Relaxed surfaces of Mo2GeB2 (P4/mbm)

Miller indices refer to the conventional cell with roughly a = 5.9 Å, c = 3.2 Å. A slab's termination, or an adsorbate's site, needn't be the most stable one. Unless it was free, the lattice is the bulk crystal's, which may come from another functional.

A (110) slab (24 B, 12 Ge and 24 Mo atoms), relaxed in r2SCAN:
60
Lattice="6.3898 0 0 0 8.2781 0 0 0 26.9971" pbc="T T F"
Ge 1.597 0.102 7.364
Ge 4.792 4.037 7.364
Mo 0 2.07 8.069
Mo 3.195 2.07 8.069
B 4.792 6.139 8.573
B 1.597 6.278 8.573
B 4.792 1.135 9.213
B 1.597 3.004 9.213
Mo 0.074 4.76 9.32
Mo 3.12 4.76 9.32
Mo 3.269 7.657 9.32
Mo 6.315 7.657 9.32
B 1.597 1.193 9.413
B 4.792 2.946 9.413
B 4.792 6.111 10.308
B 1.597 6.306 10.308
Mo 0 2.07 10.881
Mo 3.195 2.07 10.881
Ge 1.597 0.021 11.411
Ge 4.792 0.007 11.404
Ge 1.597 4.133 11.404
Ge 4.792 4.118 11.411
Mo 0 6.209 12.016
Mo 3.195 6.209 12.016
B 4.792 2.03 12.612
B 1.597 2.109 12.612
Mo 0.015 0.571 13.499
Mo 3.179 0.571 13.499
Mo 3.21 3.568 13.499
Mo 6.374 3.568 13.499
B 1.597 5.318 13.499
B 4.792 5.318 13.499
B 1.597 7.099 13.499
B 4.792 7.099 13.499
B 4.792 2.03 14.385
B 1.597 2.109 14.385
Mo 0 6.209 14.981
Mo 3.195 6.209 14.981
Ge 1.597 0.021 15.586
Ge 4.792 0.007 15.593
Ge 1.597 4.133 15.593
Ge 4.792 4.118 15.586
Mo 0 2.07 16.116
Mo 3.195 2.07 16.116
B 4.792 6.111 16.689
B 1.597 6.306 16.689
B 1.597 1.193 17.584
B 4.792 2.946 17.584
Mo 0.074 4.76 17.677
Mo 3.12 4.76 17.677
Mo 3.269 7.657 17.677
Mo 6.315 7.657 17.677
B 4.792 1.135 17.784
B 1.597 3.004 17.784
B 4.792 6.139 18.424
B 1.597 6.278 18.424
Mo 0 2.07 18.928
Mo 3.195 2.07 18.928
Ge 1.597 0.102 19.633
Ge 4.792 4.037 19.633

A (110) slab (12 B, 6 Ge and 12 Mo atoms), relaxed in r2SCAN with the first 13 atoms held:
30
Lattice="3.1949 0 0 0 8.2781 0 0 0 26.4201" pbc="T T F"
Mo 0 6.209 10.852
Ge 1.597 0 11.429
Ge 1.597 4.139 11.429
Mo 0 2.07 12.006
B 1.597 6.209 12.611
B 1.597 1.182 13.499
B 1.597 2.957 13.499
Mo 0 4.716 13.499
Mo 0 7.701 13.499
B 1.597 6.209 14.386
Mo 0 2.07 14.991
Ge 1.597 0 15.568
Ge 1.597 4.139 15.568
Ge 1.597 0.11 7.231
Ge 1.597 4.029 7.231
Mo 0 6.209 8
B 1.597 2.07 8.455
B 1.597 5.307 9.316
B 1.597 7.11 9.316
Mo 0 0.592 9.4
Mo 0 3.547 9.4
B 1.597 2.07 10.245
Mo 0 6.209 16.079
B 1.597 2.07 16.673
Mo 0 0.628 17.652
Mo 0 3.511 17.652
B 1.597 5.268 17.709
B 1.597 7.149 17.709
B 1.597 2.07 18.382
Mo 0 6.209 18.832

A (201) slab (20 B, 10 Ge and 20 Mo atoms), relaxed in r2SCAN:
50
Lattice="5.8535 0 0 0 8.6656 0 0 0 24.1378" pbc="T T F"
Ge 0.02 3.563 7.4
Ge 2.907 7.896 7.4
B 3.593 3.9 7.466
B 5.188 8.233 7.466
Mo 4.057 1.62 7.654
Mo 4.723 5.953 7.654
B 2.228 3.058 7.999
B 0.699 7.39 7.999
Mo 0.925 1.032 8.111
Mo 2.002 5.365 8.111
B 5.224 1.968 9.497
B 3.556 6.301 9.497
Mo 3.95 3.941 9.72
Mo 4.83 8.274 9.72
Ge 2.896 1.546 9.891
Ge 0.031 5.878 9.891
Mo 1.007 3.451 10.21
Mo 1.92 7.783 10.21
B 0.668 1.129 10.352
B 2.259 5.462 10.352
B 3.551 0.005 11.623
B 5.229 4.338 11.623
Mo 4.833 1.985 11.783
Mo 3.947 6.318 11.783
Ge 2.927 3.913 12.069
Ge 0 8.245 12.069
Mo 1.906 1.507 12.355
Mo 1.021 5.84 12.355
B 0.624 3.487 12.515
B 2.302 7.82 12.515
B 3.595 2.364 13.786
B 5.185 6.696 13.786
Mo 3.934 0.042 13.928
Mo 4.846 4.375 13.928
Ge 5.822 1.947 14.247
Ge 2.958 6.28 14.247
Mo 1.904 3.885 14.418
Mo 1.023 8.217 14.418
B 2.297 1.524 14.641
B 0.629 5.857 14.641
Mo 3.852 2.46 16.027
Mo 4.928 6.793 16.027
B 5.155 0.435 16.139
B 3.626 4.768 16.139
Mo 1.13 1.872 16.484
Mo 1.797 6.205 16.484
B 2.261 3.925 16.671
Ge 5.833 4.262 16.737
B 0.666 8.258 16.671
Ge 2.947 8.595 16.737

A (211) slab (24 B, 12 Ge and 24 Mo atoms), relaxed in r2SCAN with the first 23 atoms held:
60
Lattice="6.6686 0 0 -3.0613 8.1069 0 0 0 26.0819" pbc="T T F"
Ge 1.311 6.791 10.692
B 3.393 2.492 11.344
Mo 3.003 4.819 11.34
B 0.824 0.315 11.488
Mo 5.25 1.036 11.622
Ge -1.258 3.707 11.705
Mo -1.097 6.379 11.788
B 3.33 7.1 11.922
Mo 1.15 2.596 12.07
B 0.761 4.923 12.066
Ge 2.842 0.624 12.717
B 1.862 4.432 13.368
Mo 1.472 6.759 13.365
B -0.707 2.255 13.513
Mo 3.719 2.976 13.647
Ge 3.88 5.648 13.73
Mo 0.434 0.212 13.813
B 4.86 0.933 13.947
Mo -0.38 4.536 14.095
B -0.77 6.863 14.091
Ge 1.311 2.564 14.742
Mo 3.003 0.593 15.389
B 0.331 6.373 15.393
Ge 2.93 4.649 7.217
Ge -0.977 8.102 7.175
B 3.277 6.703 7.478
Mo 6.146 0.868 7.557
B 0.801 4.567 7.613
B -0.385 3.344 7.735
Mo -1.304 5.454 7.732
Mo 1.771 2.479 7.929
B 3.835 1.062 8.007
Mo 1.129 6.807 8.092
Mo 4.47 2.911 9.198
B 4.913 0.592 9.351
B -0.719 6.515 9.531
Mo 3.745 7.214 9.669
Ge 0.226 1.81 9.78
Mo 0.394 4.447 9.838
B -1.886 5.188 9.882
B 2.313 3.058 10.021
Mo 2.703 0.681 10.067
B 4.525 4.184 15.563
Mo 2.22 4.927 15.597
Ge 2.402 7.559 15.681
Mo 5.553 2.152 15.769
B 3.348 2.871 15.925
B 0.772 0.684 16.099
Mo -1.844 6.459 16.116
B 1.885 0.199 17.412
Mo 1.549 2.535 17.364
Mo 0.79 6.878 17.554
Mo 4.005 4.035 17.7
B 2.997 6.077 17.838
Mo 6.257 0.321 17.925
B 1.885 4.791 17.862
B -0.682 2.552 17.975
Ge 3.831 1.402 18.143
Ge -0.159 4.547 18.167
Ge -1.702 6.693 18.917

A (210) slab (32 B, 16 Ge and 32 Mo atoms), relaxed in r2SCAN:
80
Lattice="6.3898 0 0 0 13.0888 0 0 0 25.051" pbc="T T F"
Ge 1.597 11.864 7.333
B 1.597 6.102 7.944
B 4.792 6.111 7.932
B 4.792 9.322 7.876
B 1.597 9.352 7.868
Mo 0 7.745 8.242
Mo 3.195 7.745 8.242
Ge 4.792 2.579 8.272
Ge 1.597 2.603 8.357
Mo 0.012 0.489 8.598
Mo 3.182 0.489 8.598
Mo 3.198 4.676 8.74
Mo 6.386 4.676 8.74
Mo 3.238 10.563 8.951
Mo 6.347 10.563 8.951
B 4.792 12.25 9.405
B 4.792 8.911 9.551
B 1.597 8.982 9.552
B 1.597 12.231 9.585
Ge 1.597 6.49 10.035
Ge 4.792 6.478 10.031
B 1.597 0.849 10.122
B 4.792 0.806 10.153
B 1.597 4.111 10.371
B 4.792 4.086 10.363
Mo 0.002 2.479 10.797
Mo 3.193 2.479 10.797
Mo 0.01 8.307 11.123
Mo 3.185 8.307 11.123
Ge 1.597 10.507 11.167
Ge 4.792 10.514 11.157
Mo 3.2 12.573 11.277
Mo 6.384 12.573 11.277
Mo 3.199 5.297 11.706
Mo 6.385 5.297 11.706
B 1.597 3.601 12.088
B 4.792 3.58 12.085
B 1.597 6.974 12.31
B 4.792 6.991 12.278
Ge 1.597 1.311 12.526
Ge 4.792 1.307 12.525
B 4.792 8.733 12.741
B 1.597 8.715 12.773
B 1.597 12.126 12.966
B 4.792 12.106 12.963
Mo 0.004 10.409 13.345
Mo 3.191 10.409 13.345
Mo 0.005 3.133 13.774
Mo 3.189 3.133 13.774
Ge 1.597 5.193 13.894
Ge 4.792 5.2 13.884
Mo 3.205 7.399 13.928
Mo 6.38 7.399 13.928
Mo 3.197 0.139 14.254
Mo 6.388 0.139 14.254
B 1.597 11.62 14.688
B 4.792 11.596 14.68
B 1.597 1.812 14.898
B 4.792 1.769 14.929
Ge 1.597 9.228 15.02
Ge 4.792 9.217 15.016
B 4.792 3.475 15.466
B 4.792 6.724 15.499
B 1.597 6.795 15.5
B 1.597 3.457 15.646
Mo 0.043 5.143 16.1
Mo 3.152 5.143 16.1
Mo 0.004 11.03 16.311
Mo 3.191 11.03 16.311
Mo 3.207 2.129 16.453
Mo 6.377 2.129 16.453
Ge 4.792 0.015 16.694
Ge 1.597 0.039 16.779
Mo 0 7.962 16.809
Mo 3.194 7.962 16.809
B 1.597 9.595 17.119
B 4.792 9.605 17.107
B 1.597 6.385 17.175
B 4.792 6.355 17.183
Ge 4.792 3.843 17.718

A (211) slab (48 B, 24 Ge and 48 Mo atoms), relaxed in r2SCAN:
120
Lattice="8.6656 0 0 -3.9539 12.4773 0 0 0 26.7292" pbc="T T F"
Ge 0.956 0.503 7.164
Ge 5.623 7.42 7.843
Ge 3.506 1.164 7.946
Ge 1.509 10.029 7.873
Ge -0.77 3.693 7.953
B -1.244 6.363 8.134
B 1.228 12.435 8.079
B 4.005 3.181 8.236
Mo 0.997 5.705 8.228
B -2.38 9.418 8.247
Mo 3.398 11.94 8.161
B -3.121 10.949 8.263
B 3.202 4.679 8.375
Mo 5.516 4.855 8.392
Mo -0.874 11.121 8.373
Mo 1.679 2.887 8.538
Mo 3.964 9.255 8.587
B -0.376 1.57 8.681
Mo 5.978 2.056 8.713
B 1.944 7.812 8.669
Mo -0.377 8.328 8.707
Mo 3.46 6.545 9.813
Mo 1.118 0.293 9.965
B 7.446 0.682 9.989
B 1.126 6.978 10.01
B 6.327 3.874 10.17
B -0.026 10.132 10.172
Mo -0.879 5.675 10.298
Mo 1.439 11.925 10.319
Ge 1.59 4.62 10.433
Mo 3.994 3.578 10.487
B 5.512 5.444 10.518
Mo -2.358 9.829 10.497
Ge 3.923 10.898 10.453
B -0.811 11.712 10.519
B 2.023 2.273 10.661
Mo -0.346 2.724 10.744
B 4.378 8.501 10.669
Mo 1.999 8.973 10.732
Ge 5.815 1.856 11.27
Ge -0.514 8.105 11.256
B 3.49 7.632 11.941
Mo 3.425 1.01 12.003
B 1.14 1.44 11.997
Mo 5.781 7.24 11.992
B -0.003 4.613 12.145
B 2.345 10.855 12.133
Mo 7.774 0.213 12.29
Ge 3.925 5.401 12.314
Mo 1.468 6.443 12.272
Mo 6.347 4.293 12.44
Mo 0.021 10.518 12.433
Ge -2.387 11.631 12.36
B -0.854 6.124 12.566
B 1.498 12.365 12.58
B 4.336 3.054 12.72
B -1.99 9.275 12.707
Mo 2.021 3.495 12.762
Mo 4.353 9.709 12.767
Ge -0.417 2.625 13.375
Ge 1.932 8.84 13.354
Mo 5.828 1.755 13.962
B 3.505 2.19 14.022
Mo -0.506 7.969 13.967
B 5.845 8.41 14.009
B 4.73 11.577 14.15
B 2.369 5.34 14.163
Mo 1.494 0.947 14.296
Mo 3.834 7.172 14.29
Ge 6.256 6.064 14.415
Mo 2.407 11.252 14.44
Ge -0.051 12.311 14.37
Mo 0.047 5.021 14.457
B 7.836 0.61 14.596
B 1.518 6.851 14.585
Mo 4.4 4.224 14.737
B 0.376 10.024 14.732
Mo -1.91 10.454 14.726
B 6.691 3.833 14.788
Ge 2.03 3.359 15.473
Ge 4.366 9.608 15.459
Mo -0.483 2.491 15.997
Mo 1.862 8.741 15.985
B 5.803 2.963 16.06
B -0.507 9.192 16.068
Mo 3.874 1.635 16.232
B 4.669 6.021 16.211
Mo -2.479 7.886 16.243
B -1.627 12.23 16.21
Ge 6.258 0.567 16.276
Ge -0.075 6.844 16.296
Mo 2.395 5.789 16.431
Mo 4.789 12.017 16.41
B 1.541 1.333 16.557
B 3.854 7.59 16.559
B 0.389 4.487 16.72
B 2.735 10.782 16.74
Mo 0.398 11.171 16.764
Mo 6.721 4.919 16.917
Mo 1.892 3.136 18.022
Mo 4.203 9.409 18.016
B 1.891 9.895 18.049
Mo 6.217 2.209 18.142
B -0.429 3.652 18.06
Mo -0.164 8.577 18.191
Mo 4.665 6.609 18.337
Mo 2.389 0.343 18.356
B -1.686 6.785 18.354
B 4.637 0.516 18.466
B 3.895 2.046 18.482
Mo 0.518 5.759 18.502
B -2.49 8.284 18.493
B 2.76 5.101 18.596
B 4.999 11.506 18.65
Mo 2.83 12.002 18.568
Ge 2.285 7.771 18.777
Ge -1.991 10.3 18.783
Ge 0.007 1.436 18.856
Ge 4.559 4.044 18.886
Ge 0.559 10.961 19.565
